Relaxed structures from a DFT study of the reaction O-H* + SiMe3(NMe2) → O-SiMe3* + HNMe2 (first ligand exchange) on GaAs(110), with one OH on each top Ga and one H on each top As

They can include metastable forms and reference structures, such as a clean host or a free molecule. Learned potentials proposed many of the starting structures, and made any amorphous part.

A slab (As30C5Ga30H39NO12Si), relaxed in r2SCAN+rVV10 with the first 42 atoms held:
118
Lattice="11.9803 0 0 0 11.2952 0 0 0 30" pbc="T T F"
H 0.693 4.458 6.005
H 4.683 4.457 6.003
H 8.671 4.458 6
H 0.688 10.106 6.002
H 4.677 10.106 6
H 8.676 10.107 6.001
O 3.862 4.509 6.504
O 7.853 4.507 6.505
O 11.853 4.505 6.507
O 3.858 10.156 6.505
O 7.857 10.155 6.505
O 11.848 10.156 6.504
H 2.028 2.266 6.864
H 6.022 2.264 6.863
H 10.014 2.266 6.864
H 2.027 7.912 6.863
H 6.022 7.912 6.863
H 10.016 7.911 6.863
Ga 0.007 5.607 7.942
Ga 4 5.609 7.94
Ga 7.993 5.608 7.941
Ga 0.006 11.257 7.94
Ga 3.999 11.257 7.94
Ga 7.994 11.256 7.94
As 2.003 1.36 8.065
As 5.997 1.359 8.065
As 9.991 1.36 8.066
As 2.004 7.007 8.065
As 5.997 7.007 8.065
As 9.991 7.006 8.065
Ga 1.995 2.848 10.015
Ga 5.989 2.847 10.014
Ga 9.982 2.848 10.015
As 0 4.254 9.992
As 3.993 4.253 9.988
As 7.986 4.253 9.988
Ga 1.995 8.495 10.015
Ga 5.989 8.495 10.014
Ga 9.983 8.493 10.014
As -0.001 9.901 9.988
As 3.993 9.901 9.988
As 7.987 9.9 9.988
Ga 3.991 0.007 11.986
Ga 7.99 0.002 11.992
As 1.994 1.418 11.988
As 5.991 1.414 11.995
As 9.985 1.417 11.996
Ga 3.999 5.648 11.994
Ga 7.981 5.64 12.002
Ga 11.975 5.657 11.989
As 1.998 7.061 11.993
As 5.992 7.064 11.99
As 9.977 7.063 11.995
Ga -0.001 11.292 11.998
Ga 1.993 2.874 13.946
Ga 5.982 2.816 13.995
Ga 9.982 2.851 13.973
As 7.975 4.242 14.014
As 4.004 4.254 14.002
As 11.974 4.265 13.99
Ga 2.002 8.487 13.974
Ga 5.989 8.505 13.96
Ga 9.989 8.486 13.98
As 0.003 9.896 14.008
As 3.988 9.902 13.981
As 7.992 9.896 13.994
As 5.97 1.302 15.947
As 1.996 1.4 15.881
As 9.986 1.361 15.922
As 2.011 6.996 15.926
As 5.999 7.04 15.913
As 9.989 6.991 15.932
Ga 0.013 5.602 16.049
Ga 4.025 5.622 16.046
Ga 3.939 11.211 16.046
Ga 8.003 11.239 16.044
Ga 0.02 11.281 16.043
Ga 7.974 5.615 16.055
H 5.977 2.234 17.129
H 1.944 2.301 17.085
H 9.956 2.262 17.127
H 2.041 7.907 17.123
H 10 7.897 17.134
H 5.998 7.957 17.106
O 3.652 10 17.345
O 0.157 4.501 17.485
O 8.029 4.54 17.516
O 4.249 4.57 17.512
O 8.016 10.139 17.493
O 11.974 10.24 17.53
H 0.897 10.021 17.789
H 3.414 4.302 17.909
H 7.154 4.442 17.907
H 8.886 10.121 17.906
H 11.308 4.418 17.967
H 4.012 10.237 18.237
H 3.955 1.838 18.58
H 6.875 0.59 19.004
H 5.14 8.344 19.43
H 6.405 9.574 19.476
C 3.732 1.775 19.648
H 2.682 1.493 19.755
H 2.867 8.904 19.834
C 6.656 0.921 20.022
C 5.505 9.219 19.979
N 4.473 10.253 19.974
H 6.866 1.992 20.085
H 3.849 2.78 20.061
H 2.433 10.501 20.449
Si 4.889 0.583 20.503
C 3.203 9.728 20.472
H 7.359 0.408 20.684
H 5.765 8.885 20.995
H 3.281 9.35 21.501
C 4.685 0.744 22.357
H 3.645 0.609 22.665
H 5.002 1.733 22.697
H 5.288 0.005 22.89

A slab (As30C5Ga30H39NO12Si), relaxed in r2SCAN+rVV10 with the first 42 atoms held:
118
Lattice="11.9803 0 0 0 11.2952 0 0 0 30" pbc="T T F"
H 0.693 4.458 6.005
H 4.683 4.457 6.003
H 8.671 4.458 6
H 0.688 10.106 6.002
H 4.677 10.106 6
H 8.676 10.107 6.001
O 3.862 4.509 6.504
O 7.853 4.507 6.505
O 11.853 4.505 6.507
O 3.858 10.156 6.505
O 7.857 10.155 6.505
O 11.848 10.156 6.504
H 2.028 2.266 6.864
H 6.022 2.264 6.863
H 10.014 2.266 6.864
H 2.027 7.912 6.863
H 6.022 7.912 6.863
H 10.016 7.911 6.863
Ga 0.007 5.607 7.942
Ga 4 5.609 7.94
Ga 7.993 5.608 7.941
Ga 0.006 11.257 7.94
Ga 3.999 11.257 7.94
Ga 7.994 11.256 7.94
As 2.003 1.36 8.065
As 5.997 1.359 8.065
As 9.991 1.36 8.066
As 2.004 7.007 8.065
As 5.997 7.007 8.065
As 9.991 7.006 8.065
Ga 1.995 2.848 10.015
Ga 5.989 2.847 10.014
Ga 9.982 2.848 10.015
As 0 4.254 9.992
As 3.993 4.253 9.988
As 7.986 4.253 9.988
Ga 1.995 8.495 10.015
Ga 5.989 8.495 10.014
Ga 9.983 8.493 10.014
As -0.001 9.901 9.988
As 3.993 9.901 9.988
As 7.987 9.9 9.988
Ga 3.991 0.008 11.982
Ga 7.987 0 11.996
As 1.994 1.417 11.991
As 5.991 1.415 11.994
As 9.983 1.417 11.992
Ga 3.997 5.642 11.999
Ga 7.981 5.647 11.996
Ga 0 5.656 11.99
As 1.999 7.06 11.991
As 5.99 7.064 11.992
As 9.98 7.064 11.997
Ga 0 11.293 11.998
Ga 1.996 2.845 13.97
Ga 5.99 2.82 13.993
Ga 9.984 2.873 13.951
As 4 4.243 14.008
As 0.006 4.262 13.991
As 7.974 4.254 14.006
Ga 1.996 8.487 13.97
Ga 5.988 8.501 13.966
Ga 9.981 8.496 13.978
As 0.002 9.9 14.012
As 3.988 9.894 13.966
As 7.988 9.905 14.007
As 5.985 1.312 15.946
As 2.014 1.354 15.915
As 9.992 1.403 15.895
As 2.002 6.994 15.921
As 5.987 7.031 15.921
As 9.981 7.001 15.926
Ga 11.976 5.606 16.045
Ga 3.984 11.185 16.034
Ga 11.968 11.287 16.048
Ga 4.009 5.611 16.051
Ga 7.969 5.621 16.053
Ga 8.024 11.265 16.059
H 5.995 2.239 17.132
H 2.045 2.274 17.106
H 10.025 2.302 17.102
H 2.039 7.912 17.113
H 5.98 7.946 17.116
H 10.006 7.904 17.129
O 3.832 9.931 17.313
O 3.931 4.531 17.51
O 7.792 4.541 17.504
O 11.824 4.52 17.492
O 8.106 10.204 17.531
O 11.717 10.254 17.524
H 0.682 4.398 17.949
H 4.794 4.454 17.933
H 0.564 9.94 17.903
H 9.015 10.146 17.85
H 8.625 4.413 17.967
H 4.213 10.193 18.192
H 2.188 0.481 18.927
H 6.408 0.343 19.104
H 2.532 8.606 19.297
H 6.487 9.322 19.255
H 4.983 1.261 19.631
N 4.834 10.466 19.848
C 5.619 0.403 19.86
H 5.121 8.379 19.879
C 2.274 0.578 20.012
C 5.698 9.296 20.012
H 2.684 1.566 20.231
H 1.262 0.545 20.425
C 2.462 8.845 20.362
H 1.404 8.897 20.631
Si 3.299 10.478 20.706
H 6.105 0.584 20.829
H 2.902 8.018 20.923
H 6.18 9.264 21
C 3.546 10.713 22.546
H 4.027 0.373 22.767
H 4.167 9.921 22.97
H 2.59 10.698 23.075

A slab (As30C5Ga30H39NO12Si), relaxed in r2SCAN+rVV10 with the first 42 atoms held:
118
Lattice="11.9803 0 0 0 11.2952 0 0 0 30" pbc="T T F"
H 0.693 4.458 6.005
H 4.683 4.457 6.003
H 8.671 4.458 6
H 0.688 10.106 6.002
H 4.677 10.106 6
H 8.676 10.107 6.001
O 3.862 4.509 6.504
O 7.853 4.507 6.505
O 11.853 4.505 6.507
O 3.858 10.156 6.505
O 7.857 10.155 6.505
O 11.848 10.156 6.504
H 2.028 2.266 6.864
H 6.022 2.264 6.863
H 10.014 2.266 6.864
H 2.027 7.912 6.863
H 6.022 7.912 6.863
H 10.016 7.911 6.863
Ga 0.007 5.607 7.942
Ga 4 5.609 7.94
Ga 7.993 5.608 7.941
Ga 0.006 11.257 7.94
Ga 3.999 11.257 7.94
Ga 7.994 11.256 7.94
As 2.003 1.36 8.065
As 5.997 1.359 8.065
As 9.991 1.36 8.066
As 2.004 7.007 8.065
As 5.997 7.007 8.065
As 9.991 7.006 8.065
Ga 1.995 2.848 10.015
Ga 5.989 2.847 10.014
Ga 9.982 2.848 10.015
As 0 4.254 9.992
As 3.993 4.253 9.988
As 7.986 4.253 9.988
Ga 1.995 8.495 10.015
Ga 5.989 8.495 10.014
Ga 9.983 8.493 10.014
As -0.001 9.901 9.988
As 3.993 9.901 9.988
As 7.987 9.9 9.988
Ga 3.991 0.014 11.975
Ga 7.987 -0.001 11.997
Ga 11.979 -0.001 11.999
As 1.993 1.42 12.001
As 5.993 1.418 11.996
As 9.983 1.418 11.987
Ga 3.993 5.632 12.009
Ga 0.007 5.655 11.991
Ga 7.978 5.656 11.987
As 2.002 7.061 11.991
As 5.984 7.062 11.989
As 9.983 7.062 11.996
Ga 9.981 2.9 13.925
As 3.992 9.894 13.949
Ga 1.992 2.821 14.006
Ga 5.998 2.821 13.998
As 3.996 4.231 14.027
As 0.017 4.263 13.995
As 7.97 4.269 13.993
Ga 1.997 8.494 13.965
Ga 5.992 8.5 13.959
Ga 9.976 8.486 13.982
As 7.989 9.906 14.009
As 11.975 9.895 14.009
As 5.999 1.312 15.95
As 9.975 1.443 15.857
As 2.007 7.009 15.916
As 5.99 7.038 15.918
As 9.981 6.991 15.934
As 2 1.3 15.958
Ga 0.008 5.611 16.048
Ga 7.963 5.62 16.047
Ga 4.009 11.173 16.014
Ga 11.907 11.283 16.04
Ga 4.01 5.62 16.059
Ga 8.043 11.263 16.067
H 5.998 2.239 17.137
H 10.027 2.326 17.074
H 2.038 7.921 17.113
H 9.994 7.903 17.129
H 5.998 7.964 17.102
H 2.036 2.219 17.152
O 4.004 9.886 17.27
O 7.752 4.539 17.493
O 11.913 4.529 17.505
O 3.906 4.556 17.529
O 8.245 10.207 17.522
O 11.43 10.264 17.475
H 9.188 10.168 17.745
H 0.796 4.434 17.92
H 8.578 4.386 17.964
H 4.758 4.498 17.976
H 0.167 9.976 18.049
H 4.201 10.224 18.181
H 1.955 9.619 18.791
H 4.417 7.779 19.027
H 4.362 1.412 19.141
H 6.365 0.072 19.245
H 2.839 0.786 19.777
C 3.918 0.796 19.933
C 1.821 9.54 19.875
H 6.315 9.739 19.885
N 4.459 10.739 19.879
C 5.913 10.742 20.02
C 4.319 7.826 20.114
H 1.251 8.632 20.089
H 1.237 10.392 20.228
H 3.685 6.991 20.424
H 5.305 7.668 20.555
Si 3.536 9.44 20.617
H 4.124 1.296 20.891
H 6.238 11.127 20.998
C 3.467 9.601 22.479
H 3.015 10.548 22.782
H 2.877 8.797 22.924
H 4.468 9.555 22.916

A slab (As30C5Ga30H39NO12Si), relaxed in r2SCAN+rVV10 with the first 42 atoms held:
118
Lattice="11.9803 0 0 0 11.2952 0 0 0 30" pbc="T T F"
H 0.693 4.458 6.005
H 4.682 4.457 6.003
H 8.671 4.458 6
H 0.688 10.106 6.002
H 4.677 10.106 6
H 8.676 10.107 6.001
O 3.862 4.509 6.504
O 7.853 4.507 6.505
O 11.853 4.505 6.507
O 3.858 10.156 6.504
O 7.857 10.155 6.505
O 11.848 10.156 6.504
H 2.028 2.266 6.864
H 6.022 2.264 6.863
H 10.014 2.266 6.864
H 2.027 7.912 6.863
H 6.022 7.912 6.863
H 10.016 7.911 6.863
Ga 0.007 5.608 7.942
Ga 4 5.609 7.94
Ga 7.993 5.608 7.94
Ga 0.006 11.257 7.94
Ga 3.999 11.257 7.94
Ga 7.994 11.256 7.94
As 2.003 1.36 8.065
As 5.998 1.359 8.064
As 9.991 1.36 8.066
As 2.004 7.007 8.065
As 5.997 7.007 8.065
As 9.991 7.006 8.065
Ga 1.995 2.848 10.015
Ga 5.989 2.847 10.014
Ga 9.982 2.848 10.015
As 0 4.254 9.992
As 3.993 4.253 9.988
As 7.986 4.253 9.988
Ga 1.995 8.494 10.015
Ga 5.989 8.495 10.014
Ga 9.983 8.494 10.014
As -0.001 9.901 9.988
As 3.993 9.901 9.988
As 7.987 9.9 9.988
Ga -0.001 -0.001 11.998
Ga 3.991 0.01 11.981
Ga 7.987 0.001 11.996
As 1.994 1.418 11.991
As 5.991 1.417 11.996
As 9.983 1.417 11.992
Ga 3.998 5.642 12
Ga 7.981 5.647 11.996
Ga 0 5.656 11.991
As 1.999 7.059 11.99
As 5.99 7.064 11.991
As 9.98 7.064 11.996
Ga 1.996 2.845 13.971
Ga 5.989 2.82 13.998
Ga 9.983 2.871 13.953
As 4 4.243 14.009
As 0.005 4.26 13.991
As 7.974 4.254 14.007
Ga 1.997 8.488 13.968
Ga 5.987 8.504 13.962
Ga 9.982 8.497 13.976
As 0.003 9.901 14.011
As 3.988 9.898 13.965
As 7.988 9.906 14.007
As 2.014 1.354 15.915
As 9.992 1.399 15.897
As 2 6.995 15.917
As 5.985 7.036 15.916
As 9.982 7.002 15.924
As 5.985 1.311 15.952
Ga 4.008 5.614 16.05
Ga 7.967 5.627 16.049
Ga 11.977 5.605 16.044
Ga 3.984 11.184 16.037
Ga 11.97 11.285 16.048
Ga 8.023 11.262 16.061
H 5.997 2.235 17.141
H 2.038 2.276 17.106
H 10.028 2.298 17.103
H 2.038 7.915 17.108
H 5.982 7.95 17.111
H 10.008 7.906 17.127
O 3.824 9.919 17.303
O 3.931 4.544 17.515
O 11.832 4.513 17.488
O 7.783 4.558 17.506
O 8.093 10.198 17.532
O 11.724 10.254 17.527
H 4.795 4.466 17.934
H 0.573 9.944 17.906
H 9 10.136 17.856
H 0.685 4.416 17.96
H 8.617 4.416 17.965
H 4.205 10.155 18.19
H 2.222 0.517 18.945
H 6.441 0.176 19.119
H 2.424 8.648 19.25
H 6.426 9.168 19.271
H 5.051 1.162 19.618
C 5.646 0.281 19.864
H 5.021 8.281 19.889
N 4.813 10.376 19.851
C 2.319 0.599 20.031
C 5.631 9.175 20.023
H 2.779 1.563 20.257
C 2.365 8.859 20.321
H 1.309 0.611 20.449
H 1.311 8.953 20.593
Si 3.277 10.442 20.704
H 6.127 0.451 20.839
H 2.764 7.994 20.856
H 6.106 9.127 21.014
C 3.526 10.629 22.549
H 4.059 0.257 22.789
H 4.1 9.795 22.96
H 2.568 10.657 23.074

A slab (As30C3Ga30H32O12Si), relaxed in r2SCAN+rVV10 with the first 42 atoms held:
108
Lattice="11.9803 0 0 0 11.2952 0 0 0 30" pbc="T T F"
H 0.693 4.458 6.005
H 4.683 4.457 6.003
H 8.671 4.458 6
H 0.688 10.106 6.002
H 4.677 10.106 6
H 8.676 10.107 6.001
O 3.862 4.509 6.504
O 7.853 4.507 6.505
O 11.853 4.505 6.507
O 3.858 10.156 6.505
O 7.857 10.155 6.505
O 11.848 10.156 6.504
H 2.028 2.266 6.864
H 6.022 2.264 6.863
H 10.014 2.266 6.864
H 2.027 7.912 6.863
H 6.022 7.912 6.863
H 10.016 7.911 6.863
Ga 0.007 5.607 7.942
Ga 4 5.609 7.94
Ga 7.993 5.608 7.941
Ga 0.006 11.257 7.94
Ga 3.999 11.257 7.94
Ga 7.994 11.256 7.94
As 2.003 1.36 8.065
As 5.997 1.359 8.065
As 9.991 1.36 8.066
As 2.004 7.007 8.065
As 5.997 7.007 8.065
As 9.991 7.006 8.065
Ga 1.995 2.848 10.015
Ga 5.989 2.847 10.014
Ga 9.982 2.848 10.015
As 0 4.254 9.992
As 3.993 4.253 9.988
As 7.986 4.253 9.988
Ga 1.995 8.495 10.015
Ga 5.989 8.495 10.014
Ga 9.983 8.493 10.014
As -0.001 9.901 9.988
As 3.993 9.901 9.988
As 7.987 9.9 9.988
Ga 3.993 0.008 11.986
Ga 11.979 0 11.995
As 1.995 1.417 11.999
As 5.992 1.415 11.992
As 9.983 1.417 11.99
Ga 3.992 5.638 12.002
Ga 0.004 5.653 11.993
Ga 7.982 5.655 11.987
As 2 7.063 11.993
As 5.986 7.062 11.989
As 9.983 7.064 11.995
Ga 7.988 11.294 11.996
Ga 9.98 2.876 13.946
Ga 1.993 2.831 13.994
Ga 5.995 2.834 13.979
As 3.994 4.24 14.015
As 0.008 4.257 13.996
As 7.978 4.262 13.989
Ga 1.995 8.494 13.97
Ga 5.996 8.496 13.963
Ga 9.978 8.487 13.981
As 3.995 9.893 13.976
As 7.989 9.905 14.009
As 11.976 9.896 14
As 6.002 1.344 15.929
As 9.984 1.408 15.886
As 2.008 7.008 15.919
As 5.999 7.022 15.912
As 9.989 6.993 15.932
As 1.996 1.323 15.95
Ga 0.013 5.605 16.045
Ga 7.98 5.609 16.043
Ga 4.011 11.222 16.02
Ga 11.938 11.26 16.039
Ga 4.012 5.617 16.054
Ga 8.019 11.266 16.064
H 2.025 2.239 17.146
H 6.009 2.266 17.116
H 10.026 2.301 17.096
H 2.018 7.922 17.116
H 6.012 7.943 17.099
H 10.009 7.899 17.132
O 4.01 10.028 17.37
O 11.607 10.152 17.444
O 3.893 4.541 17.512
O 7.792 4.496 17.465
O 11.914 4.505 17.486
O 8.072 10.2 17.526
H 8.979 10.13 17.849
H 8.59 4.436 18
H 0.767 4.487 17.968
H 4.739 4.463 17.968
H 0.333 10.123 18.097
Si 4.108 10.157 19.003
H 5.995 0.452 19.138
H 4.454 1.331 19.108
H 4.614 7.747 19.335
H 6.091 8.729 19.304
H 1.829 9.247 19.406
H 1.807 11.026 19.351
C 4.964 0.445 19.501
C 5.057 8.694 19.657
C 2.367 10.153 19.702
H 4.996 0.545 20.59
H 5.08 8.693 20.75
H 2.364 10.19 20.794

A slab (As30C3Ga30H32O12Si), relaxed in r2SCAN+rVV10 with the first 42 atoms held:
108
Lattice="11.9803 0 0 0 11.2952 0 0 0 30" pbc="T T F"
H 0.693 4.458 6.005
H 4.683 4.457 6.003
H 8.671 4.458 6
H 0.688 10.106 6.002
H 4.677 10.106 6
H 8.676 10.107 6.001
O 3.862 4.509 6.504
O 7.853 4.507 6.505
O 11.853 4.505 6.507
O 3.858 10.156 6.505
O 7.857 10.155 6.505
O 11.848 10.156 6.504
H 2.028 2.266 6.864
H 6.022 2.264 6.863
H 10.014 2.266 6.864
H 2.027 7.912 6.863
H 6.022 7.912 6.863
H 10.016 7.911 6.863
Ga 0.007 5.607 7.942
Ga 4 5.609 7.94
Ga 7.993 5.608 7.941
Ga 0.006 11.257 7.94
Ga 3.999 11.257 7.94
Ga 7.994 11.256 7.94
As 2.003 1.36 8.065
As 5.997 1.359 8.065
As 9.991 1.36 8.066
As 2.004 7.007 8.065
As 5.997 7.007 8.065
As 9.991 7.006 8.065
Ga 1.995 2.848 10.015
Ga 5.989 2.847 10.014
Ga 9.982 2.848 10.015
As 0 4.254 9.992
As 3.993 4.253 9.988
As 7.986 4.253 9.988
Ga 1.995 8.495 10.015
Ga 5.989 8.495 10.014
Ga 9.983 8.493 10.014
As -0.001 9.901 9.988
As 3.993 9.901 9.988
As 7.987 9.9 9.988
Ga -0.001 0 11.996
Ga 3.992 0.006 11.988
As 1.995 1.416 11.999
As 5.991 1.415 11.992
As 9.983 1.416 11.988
Ga 3.992 5.638 12.003
Ga 0.004 5.655 11.991
Ga 7.98 5.656 11.987
As 2.001 7.064 11.993
As 5.985 7.064 11.989
As 9.983 7.064 11.995
Ga 7.987 11.294 11.996
Ga 9.979 2.88 13.94
Ga 1.993 2.829 13.994
Ga 5.996 2.829 13.983
As 3.995 4.236 14.013
As 0.009 4.257 13.99
As 7.976 4.263 13.988
Ga 1.994 8.493 13.974
Ga 5.996 8.496 13.965
Ga 9.977 8.49 13.98
As 3.994 9.893 13.981
As 7.989 9.907 14.008
As 11.976 9.898 14.004
As 6.003 1.338 15.936
As 9.982 1.419 15.88
As 2.01 6.997 15.919
As 6.002 7.02 15.913
As 9.992 6.996 15.927
As 1.994 1.327 15.952
Ga 0.009 5.6 16.042
Ga 7.986 5.609 16.041
Ga 4.007 11.223 16.026
Ga 11.931 11.271 16.04
Ga 4.017 5.609 16.052
Ga 8.027 11.266 16.064
H 2.025 2.247 17.145
H 6.007 2.263 17.121
H 10.024 2.314 17.089
H 2.024 7.907 17.118
H 6.009 7.938 17.102
H 10.015 7.902 17.127
O 3.985 10.033 17.379
O 3.903 4.53 17.506
O 7.814 4.49 17.46
O 11.886 4.488 17.472
O 8.112 10.193 17.52
O 11.575 10.187 17.458
H 9.025 10.141 17.833
H 0.72 4.48 17.985
H 4.746 4.459 17.968
H 8.604 4.462 18.009
H 0.331 10.083 18.069
Si 4.07 10.164 19.013
H 4.425 1.336 19.111
H 5.963 0.454 19.166
H 6.044 8.723 19.331
H 1.766 11.031 19.342
H 4.559 7.753 19.356
H 1.79 9.252 19.404
C 4.927 0.45 19.514
C 5.008 8.698 19.678
C 2.325 10.161 19.7
H 4.945 0.555 20.602
H 5.023 8.702 20.771
H 2.313 10.199 20.792

A slab (As30C3Ga30H32O12Si), relaxed in r2SCAN+rVV10 with the first 42 atoms held:
108
Lattice="11.9803 0 0 0 11.2952 0 0 0 30" pbc="T T F"
H 0.693 4.458 6.005
H 4.683 4.457 6.003
H 8.671 4.458 6
H 0.688 10.106 6.002
H 4.677 10.106 6
H 8.676 10.107 6.001
O 3.862 4.509 6.504
O 7.853 4.507 6.505
O 11.853 4.505 6.507
O 3.858 10.156 6.505
O 7.857 10.155 6.505
O 11.848 10.156 6.504
H 2.028 2.266 6.864
H 6.022 2.264 6.863
H 10.014 2.266 6.864
H 2.027 7.912 6.863
H 6.022 7.912 6.863
H 10.016 7.911 6.863
Ga 0.007 5.607 7.942
Ga 4 5.609 7.94
Ga 7.993 5.608 7.941
Ga 0.006 11.257 7.94
Ga 3.999 11.257 7.94
Ga 7.994 11.256 7.94
As 2.003 1.36 8.065
As 5.997 1.359 8.065
As 9.991 1.36 8.066
As 2.004 7.007 8.065
As 5.997 7.007 8.065
As 9.991 7.006 8.065
Ga 1.995 2.848 10.015
Ga 5.989 2.847 10.014
Ga 9.982 2.848 10.015
As 0 4.254 9.992
As 3.993 4.253 9.988
As 7.986 4.253 9.988
Ga 1.995 8.495 10.015
Ga 5.989 8.495 10.014
Ga 9.983 8.493 10.014
As -0.001 9.901 9.988
As 3.993 9.901 9.988
As 7.987 9.9 9.988
Ga 0.001 -0.001 11.993
Ga 3.988 0.006 11.987
Ga 7.986 0.004 11.993
As 1.994 1.418 12
As 5.988 1.417 11.993
As 9.985 1.416 11.989
Ga 3.987 5.636 12.005
Ga 0.006 5.652 11.994
Ga 7.984 5.658 11.985
As 1.999 7.065 11.995
As 5.983 7.06 11.988
As 9.985 7.064 11.995
Ga 9.986 2.879 13.941
Ga 1.992 2.81 14.011
Ga 5.994 2.844 13.975
As 3.983 4.236 14.018
As 0.015 4.254 13.995
As 7.98 4.263 13.984
Ga 1.988 8.488 13.98
Ga 5.99 8.503 13.954
Ga 9.981 8.494 13.977
As 3.988 9.894 13.981
As 7.988 9.908 14.003
As 11.978 9.9 13.998
As 6.001 1.361 15.927
As 9.992 1.42 15.885
As 1.998 7.006 15.939
As 5.992 7.014 15.893
As 9.985 6.999 15.923
Ga 8.029 0 16.037
As 1.987 1.296 15.968
Ga 0.003 5.6 16.045
Ga 7.983 5.61 16.035
Ga 4.02 11.223 16.028
Ga 4.002 5.611 16.057
Ga 11.92 11.237 16.06
H 6.015 2.28 17.118
H 10.012 2.315 17.094
H 1.989 7.922 17.134
H 5.969 7.919 17.094
H 9.981 7.901 17.126
H 2.018 2.218 17.159
O 4.164 10.03 17.371
O 3.936 4.544 17.522
O 7.783 4.527 17.478
O 11.846 4.464 17.454
O 11.734 10.1 17.454
O 8.342 10.262 17.503
H 7.551 9.833 17.845
H 10.826 10.125 17.784
H 8.597 4.423 17.981
H 0.64 4.483 18.025
H 4.79 4.5 17.967
Si 4.12 10.142 19.011
H 6.273 0.109 19.23
H 4.146 7.669 19.247
H 1.662 9.778 19.21
H 2.054 0.189 19.28
H 4.881 1.197 19.257
H 5.771 8.325 19.458
C 5.248 0.223 19.594
C 2.388 10.493 19.602
C 4.714 8.5 19.677
H 5.29 0.256 20.686
H 2.335 10.471 20.694
H 4.598 8.451 20.763

A slab (As30C3Ga30H32O12Si), relaxed in r2SCAN+rVV10 with the first 42 atoms held:
108
Lattice="11.9803 0 0 0 11.2952 0 0 0 30" pbc="T T F"
H 0.693 4.458 6.005
H 4.682 4.457 6.003
H 8.671 4.458 6
H 0.688 10.106 6.002
H 4.677 10.106 6
H 8.676 10.107 6.001
O 3.862 4.509 6.504
O 7.853 4.507 6.505
O 11.853 4.505 6.507
O 3.858 10.156 6.504
O 7.857 10.155 6.505
O 11.848 10.156 6.504
H 2.028 2.266 6.864
H 6.022 2.264 6.863
H 10.014 2.266 6.864
H 2.027 7.912 6.863
H 6.022 7.912 6.863
H 10.016 7.911 6.863
Ga 0.007 5.608 7.942
Ga 4 5.609 7.94
Ga 7.993 5.608 7.94
Ga 0.006 11.257 7.94
Ga 3.999 11.257 7.94
Ga 7.994 11.256 7.94
As 2.003 1.36 8.065
As 5.998 1.359 8.064
As 9.991 1.36 8.066
As 2.004 7.007 8.065
As 5.997 7.007 8.065
As 9.991 7.006 8.065
Ga 1.995 2.848 10.015
Ga 5.989 2.847 10.014
Ga 9.982 2.848 10.015
As 0 4.254 9.992
As 3.993 4.253 9.988
As 7.986 4.253 9.988
Ga 1.995 8.494 10.015
Ga 5.989 8.495 10.014
Ga 9.983 8.494 10.014
As -0.001 9.901 9.988
As 3.993 9.901 9.988
As 7.987 9.9 9.988
Ga 3.992 0.008 11.985
Ga 7.988 0 11.996
Ga 11.978 0.003 11.994
As 1.995 1.418 12
As 5.991 1.416 11.993
As 9.983 1.419 11.99
Ga 3.992 5.638 12.004
Ga 0.005 5.653 11.993
Ga 7.982 5.654 11.987
As 2.001 7.063 11.993
As 5.986 7.062 11.988
As 9.984 7.062 11.994
Ga 9.981 2.877 13.947
Ga 1.995 2.832 13.995
Ga 5.996 2.835 13.981
As 3.995 4.243 14.019
As 0.01 4.256 13.996
As 7.978 4.263 13.99
Ga 1.995 8.492 13.973
Ga 5.995 8.497 13.96
Ga 9.975 8.485 13.98
As 3.994 9.893 13.974
As 7.989 9.906 14.007
As 11.974 9.892 13.996
As 1.999 1.32 15.95
As 6.004 1.343 15.93
As 9.99 1.406 15.886
As 2.005 7.01 15.925
As 6 7.026 15.91
As 9.989 6.991 15.931
Ga 0.014 5.604 16.046
Ga 7.979 5.611 16.042
Ga 4.014 11.218 16.02
Ga 11.944 11.25 16.032
Ga 4.012 5.623 16.059
Ga 8.022 11.268 16.061
H 2.025 2.234 17.147
H 6.012 2.263 17.12
H 10.028 2.3 17.096
H 2.004 7.928 17.118
H 10.01 7.898 17.131
H 6.016 7.95 17.094
O 4.027 10.015 17.361
O 11.652 10.104 17.417
O 7.79 4.501 17.467
O 11.907 4.496 17.482
O 3.9 4.554 17.522
O 8.075 10.202 17.524
H 8.987 10.107 17.827
H 8.588 4.444 18.002
H 0.754 4.481 17.975
H 4.749 4.474 17.97
H 0.252 10.253 18.17
Si 4.108 10.125 18.995
H 6.14 0.228 19.12
H 4.688 1.247 19.169
H 4.371 7.669 19.258
H 1.887 11.2 19.274
H 5.932 8.5 19.362
H 1.76 9.428 19.403
C 5.125 0.306 19.518
C 4.879 8.556 19.647
C 2.367 10.299 19.671
H 5.198 0.367 20.607
H 4.828 8.516 20.738
H 2.356 10.381 20.761
